Relaxed surfaces of NbTaN2 (P-6m2)

Miller indices refer to the conventional cell with roughly a = 2.9 Å, c = 5.8 Å. A slab's termination, or an adsorbate's site, needn't be the most stable one. Unless it was free, the lattice is the bulk crystal's, which may come from another functional.

A (0001) slab with N2Ta beyond the crystal's formula (N6Nb2Ta3), relaxed in r2SCAN:
11
Lattice="2.9445 0 0 -1.4722 2.55 0 0 0 29.2828" pbc="T T F"
N 0 1.7 7.771
Ta 0 0 8.802
N 0 1.7 10.359
Nb 0 0 11.759
N 0 1.7 13.219
Ta 0 0 14.641
N 0 1.7 16.064
Nb 0 0 17.524
N 0 1.7 18.924
Ta 0 0 20.48
N 0 1.7 21.511

A (0001) slab with N2 beyond the crystal's formula (N10Nb4Ta4), relaxed in r2SCAN:
18
Lattice="2.9445 0 0 0 5.1 0 0 0 29.3324" pbc="T T F"
N 1.472 0.253 7.883
Nb 0 0.112 9.019
N 0 1.482 10.528
N 1.472 4.132 10.503
Ta 1.472 2.388 11.714
Ta 0 4.916 11.836
N 0 1.542 13.227
N 1.472 4.053 13.253
Nb 1.472 2.37 14.666
Nb 0 4.922 14.666
N 0 1.542 16.106
N 1.472 4.053 16.08
Ta 0 4.916 17.497
Ta 1.472 2.388 17.618
N 0 1.482 18.805
N 1.472 4.132 18.83
Nb 0 0.112 20.313
N 1.472 0.253 21.45

A (0001) slab with N2Ta2 beyond the crystal's formula (N10Nb4Ta6), relaxed in r2SCAN:
20
Lattice="2.9445 0 0 0 5.1 0 0 0 29.2828" pbc="T T F"
N 1.472 4.149 7.753
Ta 0 5.092 8.789
Ta 1.472 2.572 8.887
N 0 1.719 10.334
N 1.472 4.26 10.354
Nb 0 0.014 11.757
Nb 1.472 2.558 11.761
N 0 1.71 13.218
N 1.472 4.263 13.214
Ta 0 0.011 14.641
Ta 1.472 2.56 14.641
N 0 1.71 16.065
N 1.472 4.263 16.068
Nb 0 0.014 17.526
Nb 1.472 2.558 17.522
N 0 1.719 18.949
N 1.472 4.26 18.929
Ta 1.472 2.572 20.396
Ta 0 5.092 20.494
N 1.472 4.149 21.53

A (0001) slab with N2Nb2 beyond the crystal's formula (N10Nb6Ta4), relaxed in r2SCAN:
20
Lattice="2.9445 0 0 0 5.1 0 0 0 29.3324" pbc="T T F"
N 1.472 4.166 7.785
Nb 0 5.084 8.843
Nb 1.472 2.581 8.9
N 0 1.722 10.381
N 1.472 4.255 10.408
Ta 0 0.01 11.781
Ta 1.472 2.555 11.784
N 0 1.708 13.218
N 1.472 4.26 13.216
Nb 0 0.008 14.666
Nb 1.472 2.558 14.666
N 0 1.708 16.114
N 1.472 4.26 16.116
Ta 1.472 2.555 17.549
Ta 0 0.01 17.551
N 1.472 4.255 18.924
N 0 1.722 18.951
Nb 1.472 2.581 20.432
Nb 0 5.084 20.489
N 1.472 4.166 21.547

A (0001) slab with Nb beyond the crystal's formula (N4Nb3Ta2), relaxed in r2SCAN:
9
Lattice="2.9445 0 0 -1.4722 2.55 0 0 0 26.4261" pbc="T T F"
Nb 0 0 7.463
N 0 1.7 8.928
Ta 0 0 10.327
N 0 1.7 11.761
Nb 0 0 13.213
N 0 1.7 14.665
Ta 0 0 16.099
N 0 1.7 17.498
Nb 0 0 18.963
